Relaxed surfaces of BeCo2B (P-6m2)

Miller indices refer to the conventional cell with roughly a = 2.6 Å, c = 6.1 Å. A slab's termination, or an adsorbate's site, needn't be the most stable one. Unless it was free, the lattice is the bulk crystal's, which may come from another functional.

A (10-10) slab (5 B, 5 Be and 10 Co atoms, net moment 8.6 μB), relaxed in r2SCAN with the first 8 atoms held:
20
Lattice="2.544 0 0 0 6.2117 0 0 0 23.5671" pbc="T T F"
Co 0 1.741 9.948
Co 0 4.471 9.948
Be 0 0 11.416
B 0 3.106 11.416
Co 1.272 1.741 12.151
Co 1.272 4.471 12.151
Be 1.272 0 13.62
B 1.272 3.106 13.62
B 0 3.106 7.091
Be 0 0 7.471
Co 1.272 1.796 7.732
Co 1.272 4.416 7.732
B 1.272 3.106 9.211
Be 1.272 0 9.303
Co 0 1.766 14.369
Co 0 4.446 14.369
Be 0 0 15.716
B 0 3.106 15.967
Co 1.272 1.694 16.537
Co 1.272 4.518 16.537

A (11-20) slab (9 B, 9 Be and 18 Co atoms, net moment 17.4 μB), relaxed in r2SCAN with the first 12 atoms held:
36
Lattice="4.4064 0 0 0 6.2117 0 0 0 24.1961" pbc="T T F"
Be 2.203 0 10.826
Co 3.672 1.741 10.826
B 2.203 3.106 10.826
Co 3.672 4.471 10.826
Be 0 0 12.098
Co 1.469 1.741 12.098
B 0 3.106 12.098
Co 1.469 4.471 12.098
Be 2.203 0 13.37
Co 3.672 1.741 13.37
B 2.203 3.106 13.37
Co 3.672 4.471 13.37
Be 3.793 0 7.049
Co 1.481 1.164 7.22
Co 1.481 5.048 7.22
B 2.344 3.106 7.818
B 0.708 3.106 7.902
Co 3.709 1.794 8.23
Co 3.709 4.417 8.23
Be 2.547 0 8.774
Be 0.243 0 9.452
Co 1.525 1.828 9.514
Co 1.525 4.383 9.514
B 4.401 3.106 9.591
B 4.401 3.106 14.605
Be 0.243 0 14.744
Co 1.525 1.828 14.682
Co 1.525 4.383 14.682
Be 2.547 0 15.422
Co 3.709 1.794 15.966
Co 3.709 4.417 15.966
B 0.708 3.106 16.294
B 2.344 3.106 16.379
Co 1.481 1.164 16.976
Co 1.481 5.048 16.976
Be 3.793 0 17.147

A (10-11) slab (12 B, 12 Be and 24 Co atoms, net moment 22.6 μB), relaxed in r2SCAN with the first 16 atoms held:
48
Lattice="5.088 0 0 1.272 6.5909 0 0 0 25.5506" pbc="T T F"
B 2.544 1.454 11.163
B 5.088 1.454 11.163
Co 2.544 6.513 11.399
Co 5.088 6.513 11.399
Be 2.544 4.381 12.201
Be 5.088 4.381 12.201
Co 1.272 2.495 12.311
Co 3.816 2.495 12.311
B 1.272 0.718 13.239
B 3.816 0.718 13.239
Co 1.272 5.777 13.475
Co 3.816 5.777 13.475
Be 1.272 3.645 14.278
Be 3.816 3.645 14.278
Co 2.544 1.758 14.388
Co 5.088 1.758 14.388
Co 3.782 1.373 7.197
Co 1.259 0.792 7.253
B 2.181 2.61 7.296
B 5.395 2.583 7.313
Co 3.797 3.814 7.991
Co 1.23 4.046 8.195
Be 4.966 5.769 8.291
Be 2.618 5.592 8.653
B 1.265 2.17 8.97
B 3.804 2.157 9.018
Co 5.063 0.618 9.325
Co 2.539 0.664 9.362
Co 2.539 3.226 10.176
Co 5.084 3.175 10.184
Be 3.905 5.039 10.258
Be 1.208 5.062 10.273
B 0.054 0.033 15.36
B 2.496 0.034 15.391
Co 2.546 5.082 15.643
Co 5.091 5.122 15.613
Be 2.628 2.913 16.116
Be 5.017 2.968 16.07
Co 3.841 1.073 16.539
Co 1.257 1.147 16.593
Co 1.285 3.765 17.509
Co 3.81 4.045 17.585
B 5.405 5.376 17.705
B 2.247 5.351 17.814
Be 4.997 2.289 18.077
Co 3.82 6.459 18.127
Be 2.608 2.158 18.174
Co 5.049 0.281 18.63

A (20-23) slab (22 B, 22 Be and 44 Co atoms, net moment 39.8 μB), relaxed in r2SCAN with the first 36 atoms held:
88
Lattice="5.088 0 0 1.272 14.0722 0 0 0 24.7177" pbc="T T F"
Co 2.544 0.157 10.421
Co 5.088 0.157 10.421
B 1.272 1.707 10.414
B 3.816 1.707 10.414
Co 2.544 10.121 10.731
Co 5.088 10.121 10.731
Be 1.272 12.003 10.9
Be 3.816 12.003 10.9
Co 1.272 6.676 11.394
Co 3.816 6.676 11.394
B 2.544 8.226 11.386
B 5.088 8.226 11.386
Co 2.544 2.567 11.703
Co 5.088 2.567 11.703
Be 1.272 4.449 11.873
Be 3.816 4.449 11.873
B 2.544 0.672 12.359
B 5.088 0.672 12.359
Co 2.544 13.195 12.366
Co 5.088 13.195 12.366
Co 1.272 9.086 12.676
Co 3.816 9.086 12.676
Be 2.544 10.968 12.845
Be 5.088 10.968 12.845
Co 2.544 5.641 13.339
Co 5.088 5.641 13.339
B 1.272 7.191 13.331
B 3.816 7.191 13.331
Co 1.272 1.532 13.648
Co 3.816 1.532 13.648
Be 2.544 3.414 13.818
Be 5.088 3.414 13.818
Co 1.272 12.16 14.311
Co 3.816 12.16 14.311
B 2.544 13.71 14.304
B 5.088 13.71 14.304
Co 1.294 8.219 7.473
Co 3.848 8.736 7.509
B 2.245 9.958 7.793
B 5.456 9.967 7.779
Co 5.089 4.182 7.878
Co 2.592 4.657 7.893
Be 1.305 13.53 7.867
B 2.485 2.776 8.232
Be 4.013 6.32 8.222
Co 3.705 1.145 8.46
Co 1.312 1.151 8.483
Be 1.137 6.12 8.472
Co 3.846 11.027 8.573
Co 1.298 11.372 8.764
Be 2.78 12.934 9.144
B 5.09 2.298 9.228
Be 4.939 12.884 9.247
Co 2.566 7.672 9.423
B 1.274 9.312 9.386
B 3.831 9.256 9.435
Co 5.102 7.703 9.477
Co 3.734 3.573 9.754
Co 1.314 3.656 9.769
Be 2.608 5.471 10.023
Be 4.995 5.389 10.067
Co 5.089 8.002 14.639
Co 2.539 7.973 14.653
Be 1.326 9.89 14.707
Be 3.759 9.889 14.706
B 1.241 6.436 14.996
B 3.842 6.463 15.003
Co 1.294 4.453 15.309
Co 3.771 4.505 15.286
Co 5.057 0.49 15.583
Co 2.585 0.565 15.63
Be 3.927 2.393 15.571
Be 1.15 2.286 15.663
B 1.56 11.199 16.263
B 3.526 11.192 16.264
Co 5.086 9.973 16.372
Co 5.087 12.581 16.366
Co 2.556 12.877 16.411
Co 2.532 6.308 16.544
Co 2.54 9.578 16.544
Be 1.105 7.976 16.562
Be 3.972 7.977 16.555
Co 5.082 5.99 16.698
Co 2.533 2.981 17.125
Co 5.062 3.482 17.168
Be 3.919 1.219 17.262
B 1.636 4.747 17.365
B 3.41 4.724 17.36

A (0001) slab (3 B, 3 Be and 6 Co atoms, net moment 5.2 μB), relaxed in r2SCAN with the first 6 atoms held:
12
Lattice="2.544 0 0 -1.272 2.2032 0 0 0 30.914" pbc="T T F"
Be 0 0 11.481
Co 0 1.469 13.222
B 0 0 14.586
Co 0 1.469 15.951
Be 0 0 17.692
Co 0 1.469 19.433
Co 0 1.469 7.017
B 0 0 8.358
Co 0 1.469 9.743
B 0 0 20.803
Co 0 1.469 22.166
Be 0 0 23.834

A (10-13) slab (14 B, 14 Be and 28 Co atoms, net moment 25.4 μB), relaxed in r2SCAN with the first 20 atoms held:
56
Lattice="5.088 0 0 1.272 9.0704 0 0 0 24.5817" pbc="T T F"
B 1.272 0.522 10.782
B 3.816 0.522 10.782
Co 1.272 2.526 10.771
Co 3.816 2.526 10.771
Be 2.544 4.254 11.536
Be 5.088 4.254 11.536
Co 2.544 6.517 11.799
Co 5.088 6.517 11.799
Co 2.544 0.921 12.279
Co 5.088 0.921 12.279
B 1.272 7.986 12.291
B 3.816 7.986 12.291
Be 1.272 2.649 13.045
Be 3.816 2.649 13.045
Co 1.272 4.911 13.308
Co 3.816 4.911 13.308
B 2.544 6.381 13.8
B 5.088 6.381 13.8
Co 2.544 8.386 13.788
Co 5.088 8.386 13.788
Co 2.461 2.546 7.254
Co 5.197 2.528 7.25
B 1.291 4.158 7.56
Co 3.712 5.33 7.672
Be 1.267 8.254 7.813
Co 0.859 6.024 8.077
Be 4.404 7.684 8.24
B 3.832 2.859 8.628
Co 1.372 0.535 8.756
Co 3.809 0.758 8.759
Be 2.572 6.953 8.918
B 5.281 2.062 9.217
B 2.357 2.193 9.206
Co 5.163 4.111 9.279
Co 2.533 4.279 9.305
Be 4.117 5.941 9.922
Be 1.238 5.773 10.231
Co 1.212 8.095 10.226
Co 3.799 8.144 10.322
Be 2.614 1.097 14.377
Be 5.024 1.099 14.376
Co 2.541 3.214 14.788
Co 5.147 3.215 14.795
B 2.579 5.181 15.131
B 5.044 5.161 15.131
Co 1.253 6.69 15.261
Co 3.816 6.686 15.291
Be 3.927 8.694 15.926
Be 6.274 8.69 15.902
Co 1.28 1.333 16.05
Co 3.832 1.675 16.243
Co 1.299 4.563 16.524
Co 3.843 4.252 16.591
B 2.199 2.844 16.839
B 5.467 2.872 16.848
Be 5.059 6.212 16.914

A (21-30) slab (13 B, 13 Be and 26 Co atoms, net moment 26.7 μB), relaxed in r2SCAN with the first 20 atoms held:
52
Lattice="6.2117 0 0 0 6.7308 0 0 0 24.2903" pbc="T T F"
Be 0 2.885 10.341
B 3.106 2.885 10.341
Co 1.741 1.442 10.618
Co 4.471 1.442 10.618
Be 0 5.289 11.174
B 3.106 5.289 11.174
Co 1.741 3.846 11.451
Co 4.471 3.846 11.451
Be 0 0.962 12.006
B 3.106 0.962 12.006
Co 1.741 6.25 12.284
Co 4.471 6.25 12.284
Be 0 3.365 12.839
B 3.106 3.365 12.839
Co 1.741 1.923 13.117
Co 4.471 1.923 13.117
Be 0 5.769 13.672
B 3.106 5.769 13.672
Co 1.741 4.327 13.949
Co 4.471 4.327 13.949
Co 1.436 5.273 7.3
Co 4.776 5.273 7.3
Be 0 0.117 7.423
B 3.106 2.526 7.857
B 3.106 6.222 7.989
Co 1.832 1.025 8.103
Co 4.38 1.025 8.103
Be 0 2.328 8.181
B 3.106 4.489 8.164
Be 0 4.669 8.848
Co 1.753 3.339 8.97
Co 4.459 3.339 8.97
B 3.106 0.483 9.543
Be 0 0.453 9.62
Co 1.782 5.736 9.727
Co 4.43 5.736 9.727
Be 0 1.367 14.443
B 3.106 1.471 14.453
Co 1.811 6.721 14.784
Co 4.401 6.721 14.784
Be 0 3.55 15.079
Co 1.838 2.437 15.65
Co 4.374 2.437 15.65
B 3.106 4.106 15.698
Be 0 6.399 15.931
B 3.106 0.924 16.163
B 3.106 5.824 16.395
Co 1.279 4.708 16.45
Co 4.933 4.708 16.45
Be 0 1.933 16.718
Co 1.562 0.334 17.251
Co 4.65 0.334 17.251

A (20-21) slab (20 B, 20 Be and 40 Co atoms, net moment 37.4 μB), relaxed in r2SCAN with the first 28 atoms held:
80
Lattice="5.088 0 0 1.272 12.6173 0 0 0 24.8667" pbc="T T F"
Co 2.544 7.318 10.749
Co 5.088 7.318 10.749
Be 1.272 11.848 10.806
Be 3.816 11.848 10.806
Co 2.544 10.005 11.225
Co 5.088 10.005 11.225
B 2.544 2.289 11.349
B 5.088 2.289 11.349
Co 1.272 0.817 11.833
Co 3.816 0.817 11.833
Be 2.544 5.347 11.891
Be 5.088 5.347 11.891
Co 1.272 3.504 12.31
Co 3.816 3.504 12.31
B 2.544 8.405 12.433
B 5.088 8.405 12.433
Co 1.272 6.933 12.918
Co 3.816 6.933 12.918
Be 2.544 11.463 12.976
Be 5.088 11.463 12.976
Co 1.272 9.62 13.395
Co 3.816 9.62 13.395
B 1.272 1.904 13.518
B 3.816 1.904 13.518
Co 2.544 0.432 14.003
Co 5.088 0.432 14.003
Be 1.272 4.962 14.06
Be 3.816 4.962 14.06
Co 3.816 1.616 7.527
Co 1.273 1.138 7.569
Be 2.627 6.134 7.947
Be 5.006 6.134 7.946
Co 3.817 4.231 7.995
Co 1.272 4.473 8.063
B 5.09 9.168 8.14
B 0.299 2.791 8.201
B 2.248 2.792 8.197
B 2.541 9.178 8.159
Co 1.272 7.762 8.556
Co 3.816 7.804 8.591
Be 5.085 12.196 8.863
Co 1.263 10.34 9.021
Co 3.825 10.345 9.026
Be 2.544 12.108 9.006
B 3.816 2.662 9.225
Co 2.528 1.204 9.659
Co 5.101 1.202 9.659
Be 3.816 5.704 9.821
Be 1.273 5.754 9.809
Co 2.517 3.879 10.118
Co 5.116 3.88 10.116
B 1.273 8.782 10.26
B 3.816 8.796 10.284
Co 2.546 3.071 14.5
Co 5.084 3.099 14.455
B 1.269 8.059 14.648
B 3.829 8.068 14.624
Be 1.283 11.13 14.962
Be 3.825 11.11 14.964
Co 2.554 6.588 15.123
Co 5.083 6.582 15.134
B 5.129 1.498 15.601
Co 2.545 9.301 15.681
Co 5.097 9.308 15.696
B 2.53 1.428 15.766
Be 2.58 4.503 16.134
Be 5.054 4.47 16.139
Co 2.547 12.569 16.238
Co 5.099 12.576 16.219
Co 3.832 2.543 16.726
Co 1.26 2.628 16.706
B 2.22 7.559 16.884
B 5.409 7.554 16.915
Be 3.814 10.772 17.069
Be 1.282 10.904 17.078
Co 1.275 5.867 17.232
Co 3.814 6.216 17.22
B 5.101 1.073 17.279
Co 3.816 8.553 17.732
Co 1.288 8.931 17.863
